Relaxed structures: I41/a ZrGeO4(001) on Fd-3m Lu2Ti2O7(100)

2 cells of ZrGeO4(001) on 1 of Lu2Ti2O7(100), with [110] along [011]; the film is strained by +2.1% and +2.1% in the plane and −1.6% along its normal. The learned potential PET-MAD placed the film on the substrate, for up to three pairs of terminations. DFT then relaxed up to 6 Å on each side of the interface, with the rest of the substrate held and the rest of the film rigid, and the same atoms of each slab alone.

The interface (14 Ge, 16 Lu, 112 O, 16 Ti and 14 Zr atoms), relaxed in r2SCAN+rVV10:
172
Lattice="7.0265 0 0 0 7.0265 0 0 0 53.76" pbc="T T F"
O 4.75 1.929 6.962
O 4.758 5.097 6.965
Ti 4.697 3.513 7.848
Lu 5.204 0.005 7.899
O 3.217 3.514 9.046
O 5.637 2.237 9.241
O 5.636 4.782 9.245
O 3.661 0.001 9.256
O 6.994 7.024 9.59
Lu 3.578 1.779 10.384
Lu 3.577 5.252 10.385
Ti 6.825 1.707 10.468
Ti 6.823 5.31 10.47
O 0.046 3.511 11.272
O 1.541 1.456 11.445
O 1.54 5.573 11.445
O 5.525 1.45 11.692
O 3.549 3.514 11.733
O 5.524 5.577 11.692
O 3.53 0 12.229
Lu 1.743 3.51 12.836
Ti 1.794 7.024 12.794
Lu 5.252 3.514 12.943
Ti 5.277 0 13.025
O 0 0 13.733
O 2.046 1.467 14.143
O 4.981 1.467 14.143
O 0 3.513 14.143
O 2.046 5.559 14.143
O 4.981 5.559 14.143
O 3.513 3.513 14.552
Lu 0 1.757 15.385
Ti 3.513 1.757 15.385
Lu 0 5.27 15.385
Ti 3.513 5.27 15.385
O 3.513 0 16.218
O 0 0 16.627
O 2.046 2.046 16.627
O 4.981 2.046 16.627
O 2.046 4.981 16.627
O 4.981 4.981 16.627
O 0 3.513 17.036
Lu 1.757 0 17.869
Lu 5.27 0 17.869
Ti 1.757 3.513 17.869
Ti 5.27 3.513 17.869
O 3.513 3.513 18.702
O 3.513 0 19.111
O 1.467 2.046 19.111
O 5.559 2.046 19.111
O 1.467 4.981 19.111
O 5.559 4.981 19.111
O 0 0 19.52
Ti 0 1.757 20.353
Lu 3.513 1.757 20.353
Ti 0 5.27 20.353
Lu 3.513 5.27 20.353
O 0 3.513 21.186
O 1.467 1.467 21.596
O 5.559 1.467 21.596
O 3.513 3.513 21.596
O 1.467 5.559 21.596
O 5.559 5.559 21.596
O 3.513 0 22.005
Ti 1.761 0.001 22.725
Lu 1.725 3.526 22.765
Ti 5.296 0.011 22.946
Lu 5.263 3.509 22.886
O 0.014 0.006 23.463
O 1.993 1.495 24.021
O 0.036 3.542 23.962
O 1.974 5.563 24.083
O 5.073 1.506 24.253
O 5.073 5.568 24.301
O 3.548 3.543 24.41
Ti 3.31 1.775 25.236
Lu 0.109 1.802 25.296
Lu 0.066 5.258 25.331
Ti 3.325 5.302 25.27
O 3.472 0.031 26.001
O 0.232 0.029 26.326
O 2.131 2.255 26.479
O 6.875 3.51 26.643
O 2.239 4.85 26.635
Lu 1.871 6.996 27.655
Ti 1.187 3.542 28.011
O 0.824 5.325 28.627
O 1.625 1.792 28.785
O 6.76 3.325 29.43
O 2.846 3.817 29.391
O 3.219 6.858 29.403
O 6.335 0.233 29.484
Ge 6.542 1.768 30.28
Ge 3.065 5.334 30.295
Zr 6.67 5.389 30.335
Zr 2.901 1.834 30.402
O 4.966 2.149 31.058
O 4.632 5.022 31.066
O 1.549 5.651 31.213
O 1.01 1.521 31.28
O 3.257 0.406 32.077
O 2.803 3.272 32.071
O 6.783 3.914 32.081
O 6.354 6.739 32.11
Ge 4.802 0.069 32.902
Zr 4.814 3.585 32.882
Zr 1.282 0.069 32.956
Ge 1.274 3.585 32.952
O 5.16 1.609 33.737
O 4.441 5.558 33.74
O 0.956 2.062 33.82
O 1.63 5.109 33.802
O 2.687 0.305 34.663
O 3.41 3.35 34.665
O 6.201 3.818 34.663
O 6.923 6.864 34.665
Ge 3.048 1.827 35.521
Zr 6.561 1.828 35.522
Zr 3.047 5.341 35.522
Ge 6.561 5.34 35.521
O 4.57 1.459 36.377
O 1.525 2.186 36.379
O 1.056 4.973 36.377
O 5.038 5.699 36.379
O 6.795 0.427 37.258
O 6.326 3.22 37.26
O 3.282 3.94 37.258
O 2.813 6.733 37.26
Ge 1.29 0.07 38.119
Zr 4.805 0.07 38.117
Zr 1.291 3.584 38.117
Ge 4.803 3.583 38.119
O 1.653 1.593 38.973
O 4.444 2.06 38.976
O 5.167 5.106 38.973
O 0.931 5.574 38.976
O 6.201 0.305 39.855
O 6.923 3.35 39.857
O 2.687 3.818 39.855
O 3.41 6.864 39.857
Zr 3.047 1.828 40.714
Ge 6.561 1.827 40.714
Ge 3.048 5.34 40.714
Zr 6.561 5.341 40.714
O 1.056 1.459 41.57
O 5.038 2.186 41.571
O 4.57 4.973 41.57
O 1.525 5.699 41.571
O 3.265 0.424 42.475
O 2.83 3.223 42.477
O 6.778 3.937 42.475
O 6.343 6.736 42.477
Zr 1.29 0.069 43.322
Ge 4.803 0.068 43.314
Ge 1.29 3.582 43.314
Zr 4.803 3.582 43.322
O 5.162 1.62 44.113
O 0.937 2.029 44.114
O 1.649 5.133 44.113
O 4.45 5.543 44.114
O 2.778 0.282 45.146
O 3.321 3.37 45.147
O 6.292 3.795 45.146
O 6.834 6.883 45.147
Zr 6.561 1.825 45.827
Zr 3.048 5.338 45.827
Ge 3.048 1.825 46.056
Ge 6.561 5.339 46.056
O 4.685 1.687 46.76
O 1.412 1.967 46.76
O 1.171 5.2 46.76
O 4.926 5.48 46.76

The strained slab of I41/a ZrGeO4(001) alone (14 Ge, 56 O and 14 Zr atoms), relaxed in r2SCAN+rVV10:
84
Lattice="7.0265 0 0 0 7.0265 0 0 0 30.72" pbc="T T F"
O 6.428 0.194 6.718
O 6.711 3.466 6.718
O 2.914 3.708 6.718
O 3.198 6.979 6.718
Ge 6.569 1.83 7.42
Ge 3.056 5.344 7.42
Zr 3.056 1.83 7.641
Zr 6.569 5.343 7.641
O 1.084 1.56 8.331
O 5.028 2.1 8.331
O 4.598 5.074 8.331
O 1.515 5.614 8.331
O 3.26 0.431 9.361
O 2.852 3.23 9.362
O 6.773 3.944 9.361
O 6.365 6.743 9.362
Zr 1.299 0.074 10.154
Ge 4.812 0.074 10.162
Ge 1.299 3.587 10.163
Zr 4.812 3.587 10.154
O 5.167 1.612 11.001
O 0.944 2.05 11.001
O 1.654 5.125 11.001
O 4.457 5.563 11.001
O 2.695 0.308 11.905
O 3.417 3.353 11.907
O 6.208 3.821 11.905
O 6.931 6.866 11.907
Ge 3.056 1.83 12.764
Zr 6.569 1.831 12.764
Zr 3.055 5.344 12.764
Ge 6.569 5.343 12.764
O 4.577 1.462 13.62
O 1.533 2.188 13.621
O 1.064 4.976 13.62
O 5.046 5.702 13.621
O 6.803 0.43 14.5
O 6.334 3.222 14.503
O 3.29 3.943 14.5
O 2.821 6.736 14.503
Ge 1.298 0.073 15.361
Zr 4.813 0.073 15.359
Zr 1.299 3.587 15.359
Ge 4.811 3.586 15.361
O 1.661 1.596 16.215
O 4.452 2.063 16.218
O 5.175 5.109 16.215
O 0.939 5.576 16.218
O 6.208 0.308 17.098
O 6.931 3.353 17.099
O 2.695 3.821 17.098
O 3.417 6.866 17.099
Zr 3.055 1.831 17.957
Ge 6.569 1.83 17.956
Ge 3.056 5.343 17.956
Zr 6.569 5.344 17.957
O 1.064 1.462 18.812
O 5.046 2.188 18.814
O 4.577 4.976 18.812
O 1.533 5.702 18.814
O 3.273 0.427 19.718
O 2.838 3.226 19.719
O 6.786 3.94 19.718
O 6.351 6.739 19.719
Zr 1.298 0.071 20.564
Ge 4.811 0.071 20.556
Ge 1.298 3.584 20.556
Zr 4.811 3.585 20.564
O 5.17 1.623 21.355
O 0.945 2.032 21.356
O 1.657 5.136 21.355
O 4.458 5.545 21.356
O 2.786 0.285 22.388
O 3.329 3.373 22.39
O 6.3 3.798 22.388
O 6.842 6.886 22.39
Zr 6.569 1.828 23.069
Zr 3.056 5.341 23.069
Ge 3.056 1.828 23.299
Ge 6.569 5.341 23.299
O 4.693 1.69 24.002
O 1.42 1.97 24.002
O 1.179 5.203 24.002
O 4.934 5.483 24.002

The interface (14 Ge, 16 Lu, 112 O, 16 Ti and 14 Zr atoms), relaxed in r2SCAN+rVV10:
172
Lattice="7.0265 0 0 0 7.0265 0 0 0 53.76" pbc="T T F"
O 5.327 2.233 6.929
Ti 5.226 3.566 8.116
Lu 5.542 0.495 8.239
O 6.203 5.16 8.547
O 3.625 4.047 8.788
O 3.726 0.233 9.164
O 1.24 2.646 9.221
O 5.452 2.341 9.444
O 0.018 0.213 9.729
Lu 3.162 2.167 10.012
Ti 6.925 5.449 10.337
Ti 0.147 2.038 10.468
Lu 3.471 5.583 10.461
O 1.487 5.775 11.325
O 7.019 3.738 11.393
O 5.481 5.717 11.369
O 1.588 1.591 11.618
O 3.498 3.651 11.601
O 5.718 1.524 11.794
O 3.51 6.974 12.276
Ti 1.77 0.03 12.88
Ti 5.303 0.12 12.878
Lu 1.813 3.494 12.944
Lu 5.262 3.48 12.857
O 0 0 13.72
O 2.046 1.467 14.13
O 4.981 1.467 14.13
O 0 3.513 14.13
O 2.046 5.559 14.13
O 4.981 5.559 14.13
O 3.513 3.513 14.539
Lu 0 1.757 15.372
Ti 3.513 1.757 15.372
Lu 0 5.27 15.372
Ti 3.513 5.27 15.372
O 3.513 0 16.205
O 0 0 16.614
O 2.046 2.046 16.614
O 4.981 2.046 16.614
O 2.046 4.981 16.614
O 4.981 4.981 16.614
O 0 3.513 17.023
Lu 1.757 0 17.856
Lu 5.27 0 17.856
Ti 1.757 3.513 17.856
Ti 5.27 3.513 17.856
O 3.513 3.513 18.689
O 3.513 0 19.098
O 1.467 2.046 19.098
O 5.559 2.046 19.098
O 1.467 4.981 19.098
O 5.559 4.981 19.098
O 0 0 19.507
Ti 0 1.757 20.34
Lu 3.513 1.757 20.34
Ti 0 5.27 20.34
Lu 3.513 5.27 20.34
O 0 3.513 21.173
O 1.467 1.467 21.582
O 5.559 1.467 21.582
O 3.513 3.513 21.582
O 1.467 5.559 21.582
O 5.559 5.559 21.582
O 3.513 0 21.992
Lu 1.765 3.557 22.847
Lu 5.317 3.573 22.766
Ti 1.78 6.899 22.842
Ti 5.263 7.008 22.808
O 7.019 0.039 23.465
O 7.022 3.432 24.023
O 2.107 5.512 23.988
O 5.072 5.483 24.052
O 1.985 1.422 24.243
O 4.993 1.342 24.311
O 3.534 3.393 24.384
Lu 6.997 1.508 25.142
Ti 3.416 1.669 25.307
Ti 3.712 5.085 25.348
Lu 6.854 5.046 25.501
O 3.511 6.948 25.95
O 2.021 4.756 26.422
O 0.33 6.918 26.428
O 4.967 4.685 26.496
O 0.096 3.08 26.683
O 2.639 1.991 27.164
Ti 1.552 3.416 27.619
Lu 2.08 6.735 27.556
O 1.905 4.968 28.811
O 0.503 3.088 29.415
O 3.893 6.797 29.412
O 0.89 0.131 29.453
O 4.259 3.468 29.52
Ge 4.114 5.144 30.149
Ge 0.665 1.612 30.335
Zr 4.176 1.65 30.424
Zr 0.763 5.142 30.411
O 5.711 5.425 30.961
O 6.133 1.305 31.148
O 2.233 1.933 31.167
O 2.71 4.879 31.279
O 3.983 0.207 32.127
O 0.463 3.692 32.09
O 0.893 6.58 32.108
O 4.409 2.998 32.151
Ge 5.957 3.369 32.936
Zr 5.936 6.891 32.921
Zr 2.458 3.396 32.95
Ge 2.443 6.888 32.953
O 5.598 4.918 33.744
O 2.092 1.4 33.79
O 6.316 1.838 33.781
O 2.778 5.374 33.831
O 4.557 0.102 34.683
O 3.835 3.147 34.685
O 1.044 3.615 34.683
O 0.322 6.661 34.685
Zr 0.684 1.625 35.542
Ge 4.197 1.625 35.541
Ge 0.683 5.138 35.541
Zr 4.197 5.139 35.542
O 2.675 1.257 36.398
O 5.72 1.983 36.399
O 6.188 4.77 36.398
O 2.206 5.496 36.399
O 0.449 0.224 37.278
O 0.919 3.017 37.281
O 3.962 3.738 37.278
O 4.432 6.53 37.281
Ge 2.441 3.38 38.139
Zr 5.953 3.381 38.137
Zr 2.44 6.894 38.137
Ge 5.954 6.894 38.139
O 5.591 1.39 38.993
O 2.801 1.858 38.996
O 2.078 4.903 38.993
O 6.314 5.371 38.996
O 1.044 0.102 39.876
O 0.322 3.147 39.877
O 4.557 3.615 39.876
O 3.835 6.661 39.877
Ge 0.683 1.625 40.734
Zr 4.197 1.625 40.734
Zr 0.684 5.139 40.734
Ge 4.197 5.138 40.734
O 6.188 1.257 41.59
O 2.206 1.983 41.592
O 2.675 4.77 41.59
O 5.72 5.496 41.592
O 3.979 0.221 42.496
O 4.415 3.02 42.497
O 0.466 3.735 42.496
O 0.901 6.533 42.497
Zr 2.441 3.379 43.342
Ge 5.955 3.379 43.334
Ge 2.441 6.892 43.334
Zr 5.955 6.892 43.342
O 2.082 1.417 44.133
O 6.308 1.827 44.134
O 5.595 4.93 44.133
O 2.795 5.34 44.134
O 4.466 0.079 45.166
O 3.924 3.167 45.167
O 0.953 3.592 45.166
O 0.411 6.68 45.167
Zr 0.684 1.623 45.847
Zr 4.197 5.136 45.847
Ge 4.197 1.623 46.076
Ge 0.684 5.136 46.076
O 2.56 1.484 46.78
O 5.832 1.764 46.78
O 6.073 4.997 46.78
O 2.319 5.277 46.78
